Relaxed structures from a DFT study of the reaction InMe3 → InMe2* + Me* (dissociative adsorption) on bare Si(100), with buckled dimers (p(2×2))

They can include metastable forms, forms that only their symmetry keeps from distorting, and reference structures, such as a clean host or a free molecule. Many lattices were held, and may come from another functional. Learned potentials proposed many of the starting structures, and made any amorphous part.

A slab (3 C, 25 H, 1 In and 56 Si atoms), relaxed in r2SCAN+rVV10 with the first 32 atoms held:
85
Lattice="10.8715 0 0 0 10.8715 0 0 0 27.5" pbc="T T F"
H 0.814 0.797 6.007
H 6.227 0.815 6
H 1.92 1.904 6.007
H 7.338 1.927 6
H 3.515 3.532 6.007
H 8.969 3.509 6
H 4.622 4.638 6.007
H 10.08 4.62 6
H 6.25 6.233 6.007
H 0.791 6.251 6
H 7.356 7.339 6.007
H 1.903 7.362 6
H 3.533 8.945 6
H 8.951 8.968 6.007
H 4.644 10.056 6
H 10.057 10.074 6.007
Si 0 0 6.928
Si 5.436 0 6.928
Si 2.718 2.718 6.928
Si 8.154 2.718 6.928
Si 0 5.436 6.928
Si 5.436 5.436 6.928
Si 2.718 8.154 6.928
Si 8.154 8.154 6.928
Si 4.077 1.359 8.287
Si 9.513 1.359 8.287
Si 1.359 4.077 8.287
Si 6.795 4.077 8.287
Si 4.077 6.795 8.287
Si 9.513 6.795 8.287
Si 1.359 9.513 8.287
Si 6.795 9.513 8.287
Si 8.144 0.011 9.645
Si 5.477 2.678 9.642
Si 10.826 2.763 9.642
Si 2.706 5.446 9.645
Si 8.17 5.42 9.642
Si 0.039 8.112 9.642
Si 5.393 8.196 9.637
Si 2.726 10.863 9.644
Si 1.335 1.381 10.904
Si 4.098 4.061 10.906
Si 6.778 6.814 10.889
Si 9.53 9.492 10.908
Si 6.819 1.347 11.092
Si 9.496 4.092 11.103
Si 1.369 6.771 11.092
Si 4.057 9.53 11.09
Si 0.001 -0.001 12.233
Si 2.718 2.718 12.228
Si 5.463 5.418 12.209
Si 8.173 8.126 12.213
Si 5.433 0.008 12.487
Si 8.147 2.721 12.513
Si 10.866 5.442 12.513
Si 2.708 8.155 12.488
Si 6.677 4.135 13.746
Si 4.19 6.75 13.705
Si 9.453 6.91 13.749
Si 6.838 9.399 13.707
Si 9.662 1.363 13.765
Si 4.079 1.504 13.758
Si 1.354 3.926 13.762
Si 1.214 9.506 13.764
Si 2.023 0.693 14.494
Si 3.423 4.697 14.489
Si 8.891 10.164 14.493
Si 7.683 5.903 14.945
Si 5.972 7.614 14.977
Si 0.451 2.268 15.211
Si 5.025 3.162 15.171
Si 10.425 8.561 15.177
H 8.926 4.652 16.701
C 8.151 5.426 16.712
H 7.287 5.023 17.25
H 8.549 6.287 17.259
In 5.54 8.047 17.488
H 3.98 5.874 18.018
H 7.895 9.325 18.039
H 2.991 7.334 18.148
H 6.551 10.46 18.23
C 3.958 6.895 18.405
C 6.887 9.442 18.446
H 4.059 6.872 19.491
H 6.913 9.303 19.527

A slab (3 C, 25 H, 1 In and 56 Si atoms), relaxed in r2SCAN+rVV10 with the first 32 atoms held:
85
Lattice="10.8715 0 0 0 10.8715 0 0 0 27.5" pbc="T T F"
H 0.814 0.797 6.007
H 6.227 0.815 6
H 1.92 1.904 6.007
H 7.338 1.927 6
H 3.515 3.532 6.007
H 8.969 3.509 6
H 4.622 4.638 6.007
H 10.08 4.62 6
H 6.25 6.233 6.007
H 0.791 6.251 6
H 7.356 7.339 6.007
H 1.903 7.362 6
H 3.533 8.945 6
H 8.951 8.968 6.007
H 4.644 10.056 6
H 10.057 10.074 6.007
Si 0 0 6.928
Si 5.436 0 6.928
Si 2.718 2.718 6.928
Si 8.154 2.718 6.928
Si 0 5.436 6.928
Si 5.436 5.436 6.928
Si 2.718 8.154 6.928
Si 8.154 8.154 6.928
Si 4.077 1.359 8.287
Si 9.513 1.359 8.287
Si 1.359 4.077 8.287
Si 6.795 4.077 8.287
Si 4.077 6.795 8.287
Si 9.513 6.795 8.287
Si 1.359 9.513 8.287
Si 6.795 9.513 8.287
Si 8.139 0.013 9.642
Si 5.477 2.676 9.634
Si 10.835 2.754 9.648
Si 8.169 5.423 9.647
Si 2.699 5.455 9.635
Si 0.043 8.11 9.635
Si 5.399 8.192 9.648
Si 2.732 10.857 9.646
Si 1.35 1.373 10.916
Si 4.091 4.061 10.876
Si 6.781 6.806 10.916
Si 9.531 9.492 10.889
Si 6.808 1.345 11.094
Si 9.493 4.089 11.1
Si 1.373 6.783 11.093
Si 4.065 9.534 11.101
Si 2.712 2.748 12.21
Si 5.405 5.444 12.205
Si 8.164 8.159 12.228
Si 10.866 10.86 12.222
Si 5.444 0.012 12.513
Si 8.142 2.711 12.51
Si 0.005 5.424 12.497
Si 2.732 8.15 12.498
Si 4.036 1.507 13.743
Si 1.436 3.981 13.724
Si 6.653 4.128 13.735
Si 4.179 6.72 13.724
Si 9.528 6.939 13.748
Si 1.22 9.505 13.742
Si 9.649 1.336 13.763
Si 6.812 9.374 13.774
Si 1.979 0.707 14.48
Si 7.449 6.187 14.472
Si 8.876 10.145 14.542
Si 4.829 3.336 15.049
Si 3.11 5.046 14.993
Si 0.455 2.312 15.124
Si 5.838 7.7 15.14
Si 10.486 8.548 15.214
H 6.146 2.05 16.731
H 2.963 8.812 16.729
C 5.361 2.809 16.778
H 10.238 5.13 16.782
In 1.803 6.355 16.894
H 4.51 2.393 17.326
H 5.743 3.668 17.337
C 0.016 5.374 17.627
C 2.767 8.167 17.589
H 0.282 4.439 18.126
H 3.724 7.927 18.058
H 10.353 6.029 18.316
H 2.121 8.691 18.295

A slab (3 C, 25 H, 1 In and 56 Si atoms), relaxed in r2SCAN+rVV10 with the first 32 atoms held:
85
Lattice="10.8715 0 0 0 10.8715 0 0 0 27.5" pbc="T T F"
H 0.814 0.797 6.007
H 6.227 0.815 6
H 1.92 1.904 6.007
H 7.338 1.927 6
H 3.515 3.532 6.007
H 8.969 3.509 6
H 4.622 4.638 6.007
H 10.08 4.62 6
H 6.25 6.233 6.007
H 0.791 6.251 6
H 7.356 7.339 6.007
H 1.903 7.362 6
H 3.533 8.945 6
H 8.951 8.968 6.007
H 4.644 10.056 6
H 10.057 10.074 6.007
Si 0 0 6.928
Si 5.436 0 6.928
Si 2.718 2.718 6.928
Si 8.154 2.718 6.928
Si 0 5.436 6.928
Si 5.436 5.436 6.928
Si 2.718 8.154 6.928
Si 8.154 8.154 6.928
Si 4.077 1.359 8.287
Si 9.513 1.359 8.287
Si 1.359 4.077 8.287
Si 6.795 4.077 8.287
Si 4.077 6.795 8.287
Si 9.513 6.795 8.287
Si 1.359 9.513 8.287
Si 6.795 9.513 8.287
Si 8.139 0.015 9.642
Si 5.477 2.677 9.634
Si 10.833 2.756 9.648
Si 8.169 5.422 9.644
Si 2.699 5.454 9.635
Si 0.043 8.111 9.635
Si 5.398 8.193 9.648
Si 2.729 10.86 9.647
Si 1.348 1.378 10.918
Si 4.091 4.061 10.878
Si 6.781 6.806 10.91
Si 9.532 9.495 10.888
Si 6.808 1.347 11.094
Si 9.491 4.089 11.1
Si 1.373 6.783 11.092
Si 4.065 9.538 11.099
Si 2.708 2.753 12.215
Si 5.409 5.444 12.203
Si 8.161 8.16 12.22
Si 10.864 10.865 12.224
Si 5.44 0.018 12.513
Si 8.14 2.711 12.512
Si 0.006 5.423 12.494
Si 2.731 8.155 12.494
Si 4.026 1.51 13.747
Si 1.431 3.983 13.731
Si 6.646 4.122 13.738
Si 4.18 6.725 13.714
Si 9.524 6.937 13.734
Si 1.217 9.507 13.74
Si 9.653 1.345 13.772
Si 6.817 9.379 13.763
Si 1.966 0.711 14.481
Si 7.454 6.177 14.468
Si 8.879 10.153 14.541
Si 3.101 5.068 14.994
Si 0.448 2.322 15.146
Si 4.815 3.345 15.053
Si 5.85 7.696 15.12
Si 10.48 8.544 15.199
H 3.085 8.906 16.33
H 6.116 2.033 16.725
C 5.358 2.819 16.779
In 1.85 6.517 16.843
H 10.268 5.359 17.064
H 4.506 2.441 17.35
H 5.784 3.671 17.317
C 2.808 8.419 17.269
C 0.165 5.565 17.814
H 3.721 8.263 17.848
H 2.117 9.06 17.82
H 0.477 4.615 18.253
H 10.621 6.217 18.584

A slab (3 C, 25 H, 1 In and 56 Si atoms), relaxed in r2SCAN+rVV10 with the first 32 atoms held:
85
Lattice="10.8715 0 0 0 10.8715 0 0 0 27.5" pbc="T T F"
H 0.814 0.797 6.007
H 6.227 0.815 6
H 1.92 1.904 6.007
H 7.338 1.927 6
H 3.515 3.532 6.007
H 8.969 3.509 6
H 4.622 4.638 6.007
H 10.08 4.62 6
H 6.25 6.233 6.007
H 0.791 6.251 6
H 7.356 7.339 6.007
H 1.903 7.362 6
H 3.533 8.945 6
H 8.951 8.968 6.007
H 4.644 10.056 6
H 10.057 10.074 6.007
Si 0 0 6.928
Si 5.436 0 6.928
Si 2.718 2.718 6.928
Si 8.154 2.718 6.928
Si 0 5.436 6.928
Si 5.436 5.436 6.928
Si 2.718 8.154 6.928
Si 8.154 8.154 6.928
Si 4.077 1.359 8.287
Si 9.513 1.359 8.287
Si 1.359 4.077 8.287
Si 6.795 4.077 8.287
Si 4.077 6.795 8.287
Si 9.513 6.795 8.287
Si 1.359 9.513 8.287
Si 6.795 9.513 8.287
Si 8.153 0.012 9.648
Si 5.485 2.678 9.633
Si 10.829 2.76 9.638
Si 2.698 5.456 9.636
Si 0.043 8.122 9.646
Si 5.396 8.184 9.646
Si 2.734 10.84 9.64
Si 8.153 5.43 9.65
Si 1.344 1.365 10.88
Si 4.112 4.079 10.873
Si 6.76 6.805 10.935
Si 9.548 9.509 10.925
Si 6.818 1.343 11.088
Si 9.492 4.1 11.087
Si 1.372 6.787 11.096
Si 4.052 9.502 11.099
Si 2.723 2.73 12.135
Si 8.158 8.16 12.229
Si 0.01 0.039 12.267
Si 5.375 5.461 12.265
Si 8.146 2.733 12.498
Si 10.869 5.437 12.487
Si 2.724 8.126 12.536
Si 5.443 10.853 12.468
Si 1.472 3.978 13.628
Si 4.037 1.472 13.653
Si 6.654 4.113 13.738
Si 9.634 1.396 13.795
Si 4.137 6.699 13.84
Si 9.506 6.942 13.752
Si 6.791 9.368 13.752
Si 1.21 9.487 13.783
Si 2.015 0.67 14.456
Si 7.437 6.171 14.497
Si 8.84 10.19 14.492
Si 4.835 3.253 14.992
Si 3.102 4.919 15.048
Si 0.518 2.349 15.089
Si 5.849 7.711 15.169
Si 10.397 8.607 15.2
H 9.988 5.48 16.277
H 6.164 1.853 16.564
C 5.403 2.631 16.679
In 1.446 4.258 17.082
H 4.563 2.215 17.24
H 5.831 3.451 17.263
C 10.472 5.402 17.253
H 10.669 6.408 17.629
H 9.803 4.881 17.942
H 2.514 2.166 18.532
C 2.368 3.223 18.761
H 3.334 3.674 18.996
H 1.714 3.305 19.632

A slab (3 C, 25 H, 1 In and 56 Si atoms), relaxed in r2SCAN+rVV10 with the first 32 atoms held:
85
Lattice="10.8715 0 0 0 10.8715 0 0 0 27.5" pbc="T T F"
H 0.814 0.798 6.007
H 6.227 0.815 6
H 1.92 1.904 6.007
H 7.338 1.927 6
H 3.515 3.532 6.007
H 8.969 3.509 6
H 4.622 4.638 6.007
H 10.08 4.62 6
H 6.25 6.233 6.007
H 0.791 6.251 6
H 7.356 7.339 6.007
H 1.903 7.362 6
H 3.533 8.945 6
H 8.951 8.968 6.007
H 4.644 10.056 6
H 10.057 10.074 6.007
Si 0 0 6.928
Si 5.436 0 6.928
Si 2.718 2.718 6.928
Si 8.154 2.718 6.928
Si 0 5.436 6.928
Si 5.436 5.436 6.928
Si 2.718 8.154 6.928
Si 8.154 8.154 6.928
Si 4.077 1.359 8.287
Si 9.513 1.359 8.287
Si 1.359 4.077 8.287
Si 6.795 4.077 8.287
Si 4.077 6.795 8.287
Si 9.513 6.795 8.287
Si 1.359 9.513 8.287
Si 6.795 9.513 8.287
Si 2.724 0.001 9.65
Si 8.143 0.002 9.648
Si 5.477 2.668 9.633
Si 10.84 2.758 9.644
Si 8.185 5.42 9.638
Si 2.699 5.453 9.638
Si 0.033 8.111 9.645
Si 5.395 8.196 9.638
Si 1.347 1.394 10.932
Si 4.079 4.04 10.875
Si 6.79 6.808 10.881
Si 9.519 9.479 10.926
Si 6.812 1.337 11.088
Si 9.52 4.101 11.098
Si 1.368 6.782 11.096
Si 4.053 9.532 11.086
Si 5.427 5.43 12.141
Si 10.864 -0.001 12.231
Si 2.687 2.78 12.26
Si 8.115 8.145 12.264
Si 5.42 0.008 12.494
Si 8.172 2.711 12.472
Si 0.026 5.431 12.532
Si 2.716 8.158 12.488
Si 4.176 6.684 13.629
Si 4.032 1.498 13.73
Si 6.68 4.111 13.664
Si 9.661 1.371 13.758
Si 1.447 4.016 13.837
Si 9.534 6.943 13.778
Si 6.761 9.394 13.79
Si 1.211 9.52 13.754
Si 1.974 0.722 14.495
Si 7.482 6.135 14.461
Si 8.836 10.193 14.493
Si 4.886 3.316 14.988
Si 3.227 5.054 15.044
Si 5.809 7.639 15.086
Si 0.439 2.315 15.185
Si 10.414 8.629 15.194
H 2.717 9.068 16.287
H 6.233 1.956 16.582
C 5.477 2.74 16.683
In 3.895 6.709 17.077
H 5.909 3.571 17.245
H 4.637 2.339 17.258
C 2.764 8.563 17.254
H 1.746 8.375 17.602
H 3.28 9.208 17.97
H 6.004 5.634 18.49
C 4.958 5.805 18.749
H 4.499 4.853 19.023
H 4.915 6.482 19.605
